Relaxed point defects in Ga7Te10 (R32)

Each is one defect in a periodic cell, named by the atoms that it adds and removes. Nearby atoms may have rearranged, and its site needn't be the most stable one. Unless it was free, the lattice is the bulk crystal's, which may come from another functional.

Ag in place of one Ga atom (AgGa27Te40, charge -2), relaxed in r2SCAN+rVV10:
68
Lattice="-7.1944 -12.461 0 -14.3887 0 0 0 -8.3073 -11.9242" pbc="T T T"
Te -14.386 -16.605 -11.883
Te -4.267 -15.634 -11.881
Te -17.294 -19.101 -10.812
Ga -14.652 -19.016 -10.767
Te -10.759 -17.864 -10.808
Ga -12.163 -15.618 -10.761
Te -15.121 -12.862 -10.798
Ga -16.365 -15.207 -10.745
Ga -14.361 -8.224 -10.704
Ga -8.345 -16.692 -10.447
Ga -2.941 -11.397 -10.424
Ga -10.243 -9.288 -10.431
Te -20.89 -18.36 -9.726
Te -12.652 -10.017 -9.654
Te -2.332 -8.957 -9.624
Te -8.468 -14.577 -8.993
Te -4.733 -12.498 -8.949
Te -8.423 -10.313 -8.948
Te -16.764 -16 -8.216
Te -12.6 -14.861 -8.25
Te -6.61 -6.55 -8.24
Ga -10.183 -15.705 -7.439
Ga -17.346 -13.545 -7.414
Ga -8.481 -8.245 -7.429
Ga -14.346 -16.594 -7.206
Te -15.124 -12.11 -7.088
Ga -16.295 -9.722 -7.077
Ga -12.264 -9.353 -7.069
Te -10.846 -7.086 -7.082
Ag -14.646 -5.909 -7.092
Te -3.031 -5.829 -7.066
Te -20.168 -16.508 -5.985
Te -11.385 -11.554 -6.006
Te -4.239 -9.298 -6.013
Te -7.19 -12.439 -5.939
Te -14.393 -8.414 -5.889
Te -10.027 -14.962 -4.872
Ga -7.348 -14.904 -4.868
Te -17.98 -13.712 -4.832
Ga -4.995 -11.458 -4.818
Ga -9.151 -11.048 -4.818
Te -7.934 -8.685 -4.847
Ga -7.168 -4.135 -4.73
Ga -3.002 -5.146 -4.557
Ga -15.648 -12.469 -4.501
Ga -10.168 -7.258 -4.51
Te -13.785 -14.192 -3.675
Te -5.421 -5.853 -3.665
Te -9.567 -4.798 -3.715
Te -15.635 -10.392 -2.988
Te -11.929 -8.335 -2.987
Te -15.648 -6.175 -2.96
Te -9.565 -11.787 -2.278
Te -5.426 -10.74 -2.283
Te -13.785 -2.378 -2.273
Ga -17.399 -11.466 -1.471
Ga -10.122 -9.331 -1.461
Ga -15.62 -4.099 -1.47
Ga -7.192 -12.472 -1.226
Ga -9.156 -5.57 -1.186
Te -7.903 -7.893 -1.144
Ga -4.991 -5.142 -1.143
Te -3.593 -2.89 -1.091
Ga -7.435 -1.753 -1.147
Te -10.083 -1.652 -1.087
Te -11.463 -5.15 -0.082
Te -13.126 -12.445 -0.01
Te -7.208 -4.156 -0.017

Ag in place of one Ga atom (AgGa27Te40), relaxed in r2SCAN+rVV10:
68
Lattice="-7.1944 -12.461 0 -14.3887 0 0 0 -8.3073 -11.9242" pbc="T T T"
Te -13.141 -20.758 -11.92
Te -14.46 -16.617 -11.923
Te -4.442 -14.905 -11.026
Te -17.339 -19.069 -10.878
Ga -14.683 -19.015 -10.805
Te -10.823 -17.836 -10.823
Ga -12.23 -15.59 -10.82
Te -14.907 -12.841 -10.776
Ga -14.28 -8.129 -10.705
Ga -16.192 -15.084 -10.613
Ag -2.825 -11.206 -10.526
Ga -10.243 -9.26 -10.472
Ga -8.457 -16.644 -10.435
Te -12.644 -9.979 -9.673
Te -2.254 -8.689 -9.718
Te -20.915 -18.239 -9.57
Te -8.432 -14.574 -8.934
Te -4.63 -12.539 -8.937
Te -8.481 -10.337 -8.946
Te -12.588 -14.925 -8.257
Te -6.592 -6.597 -8.274
Te -16.633 -16.078 -8.16
Ga -10.19 -15.662 -7.413
Ga -17.204 -13.639 -7.405
Ga -16.222 -9.766 -7.385
Ga -8.471 -8.269 -7.441
Ga -14.231 -16.688 -7.122
Te -15.024 -12.142 -7.127
Ga -12.226 -9.337 -7.106
Te -10.837 -7.079 -7.068
Ga -14.673 -5.935 -7.074
Te -2.929 -5.857 -6.991
Te -4.456 -10.09 -6.909
Te -14.454 -8.362 -5.964
Te -7.306 -12.57 -5.926
Te -11.471 -11.523 -5.934
Te -13.174 -4.226 -5.837
Te -17.939 -13.836 -4.861
Ga -5.047 -11.671 -4.892
Te -7.928 -8.745 -4.869
Te -10.169 -14.973 -4.846
Ga -9.198 -11.075 -4.775
Ga -7.522 -14.933 -4.725
Ga -15.607 -12.53 -4.55
Ga -7.093 -4.249 -4.647
Ga -10.147 -7.297 -4.492
Ga -3.029 -5.138 -4.42
Te -13.775 -14.246 -3.663
Te -9.517 -4.857 -3.702
Te -5.375 -6.001 -3.531
Te -15.658 -10.425 -3.086
Te -11.937 -8.331 -2.985
Te -15.669 -6.174 -2.857
Te -5.37 -10.671 -2.462
Te -9.553 -11.776 -2.226
Te -13.79 -2.348 -2.237
Ga -17.407 -11.477 -1.53
Ga -10.128 -9.319 -1.458
Ga -7.123 -12.364 -1.259
Ga -15.648 -4.077 -1.344
Te -3.561 -2.797 -1.291
Ga -7.478 -1.705 -1.159
Te -7.885 -7.91 -1.091
Ga -9.158 -5.579 -1.143
Ga -4.987 -4.929 -1.101
Te -10.124 -1.643 -1.126
Te -11.476 -5.123 -0.097
Te -7.256 -4.083 -0.011

Ag in place of one Ga atom (AgGa27Te40, charge -1, atomic moments summing to 0.6 μB), relaxed in r2SCAN+rVV10:
68
Lattice="-7.1944 -12.461 0 -14.3887 0 0 0 -8.3073 -11.9242" pbc="T T T"
Te -14.415 -16.636 -11.917
Te -5.912 -8.338 -11.876
Te -4.349 -15.312 -11.504
Te -17.288 -19.1 -10.829
Ga -14.634 -19.027 -10.785
Te -10.793 -17.839 -10.817
Ga -12.214 -15.593 -10.814
Te -14.978 -12.857 -10.801
Ga -16.243 -15.114 -10.702
Ga -14.382 -8.227 -10.655
Ga -8.424 -16.647 -10.449
Ag -3.021 -11.359 -10.443
Ga -10.228 -9.285 -10.445
Te -12.637 -10.013 -9.655
Te -2.339 -8.826 -9.656
Te -20.928 -18.307 -9.604
Te -8.428 -14.568 -8.956
Te -4.828 -12.76 -8.99
Te -8.445 -10.345 -8.929
Te -12.599 -14.892 -8.268
Te -16.695 -16.002 -8.206
Te -6.571 -6.553 -8.246
Ga -10.193 -15.633 -7.43
Ga -17.351 -13.549 -7.443
Ga -8.418 -8.27 -7.428
Ga -14.317 -16.621 -7.174
Ga -16.303 -9.718 -7.241
Te -15.119 -12.1 -7.114
Ga -12.198 -9.326 -7.109
Te -10.788 -7.076 -7.079
Ga -14.633 -5.916 -7.09
Te -2.887 -5.82 -7.049
Te -4.343 -9.501 -6.311
Te -14.397 -8.332 -5.966
Te -7.227 -12.492 -5.928
Te -11.46 -11.515 -5.935
Te -13.143 -4.183 -5.882
Te -10.13 -14.957 -4.858
Ga -7.477 -14.875 -4.767
Te -17.974 -13.759 -4.844
Ga -4.988 -11.521 -4.839
Ga -9.177 -11.076 -4.784
Te -7.922 -8.733 -4.842
Ga -7.137 -4.185 -4.704
Ga -15.629 -12.518 -4.535
Ga -10.139 -7.282 -4.494
Ga -3.03 -5.133 -4.474
Te -13.78 -14.222 -3.672
Te -5.413 -5.966 -3.67
Te -9.534 -4.832 -3.704
Te -15.63 -10.438 -3.027
Te -11.925 -8.334 -2.989
Te -15.674 -6.179 -2.913
Te -5.388 -10.708 -2.329
Te -13.784 -2.362 -2.256
Te -9.55 -11.791 -2.235
Ga -17.392 -11.486 -1.485
Ga -10.121 -9.332 -1.459
Ga -15.641 -4.091 -1.384
Te -3.565 -2.853 -1.288
Ga -7.149 -12.418 -1.206
Ga -4.942 -5.03 -1.197
Te -7.886 -7.913 -1.114
Ga -9.144 -5.568 -1.149
Te -10.081 -1.66 -1.1
Ga -7.432 -1.738 -1.145
Te -11.468 -5.127 -0.1
Te -7.188 -4.138 -0.043
